Relaxed crystal structures

Ac3Th5O14 (R-3m), relaxed in r2SCAN:
{"group": "R-3m", "cell": {"a": 8.072, "c": 19.956}, "sites": [["Th", "3a", 0, 0, 0], ["Th", "9d", 0.5, 0, 0.5], ["Th", "3b", 0, 0, 0.5], ["Ac", "9e", 0.5, 0, 0], ["O", "6c", 0, 0, 0.3835], ["O", "18h", 0.1562, 0.8438, 0.1986], ["O", "18h", 0.8495, 0.1505, 0.0507]]}

Ac2Th2O7 (Fd-3m), no spin, relaxed in r2SCAN:
{"group": "Fd-3m", "origin": 2, "cell": {"a": 11.594}, "sites": [["Ac", "16c", 0, 0, 0], ["Th", "16d", 0.5, 0.5, 0.5], ["O", "8a", 0.125, 0.125, 0.125], ["O", "48f", 0.4073, 0.125, 0.125]]}

Ac3ThO6 (Ia-3), relaxed in r2SCAN:
{"group": "Ia-3", "cell": {"a": 11.689}, "sites": [["Th", "8b", 0.25, 0.25, 0.25], ["Ac", "24d", 0.9742, 0, 0.25], ["O", "48e", 0.376, 0.1585, 0.3759]]}

AcTiO3 (I4/mcm), relaxed in r2SCAN:
{"group": "I4/mcm", "cell": {"a": 5.608, "c": 8.162}, "sites": [["Ac", "4b", 0, 0.5, 0.25], ["Ti", "4c", 0, 0, 0], ["O", "4a", 0, 0, 0.25], ["O", "8h", 0.2139, 0.7139, 0]]}

AcTiO3 (I4/mcm), no spin, relaxed in r2SCAN:
{"group": "I4/mcm", "cell": {"a": 5.635, "c": 8.03}, "sites": [["Ac", "4b", 0, 0.5, 0.25], ["Ti", "4c", 0, 0, 0], ["O", "4a", 0, 0, 0.25], ["O", "8h", 0.2238, 0.7238, 0]]}

Ac4Sc3O10 (P21/c), relaxed in r2SCAN:
{"group": "P2_1/a", "cell": {"a": 5.81, "b": 5.793, "c": 15.219, "beta": 101.83}, "sites": [["Sc", "2a", 0, 0, 0], ["Sc", "4e", 0.1485, -0.0024, 0.2772], ["Ac", "4e", 0.6044, 0.0045, 0.138], ["Ac", "4e", 0.692, 1.0027, 0.4099], ["O", "4e", 0.2993, 0.213, 0.0217], ["O", "4e", 0.0557, 0.9274, 0.1381], ["O", "4e", 0.428, 0.2109, 0.2571], ["O", "4e", 0.8671, 0.7902, 0.2944], ["O", "4e", 0.2384, 0.0563, 0.4185]]}
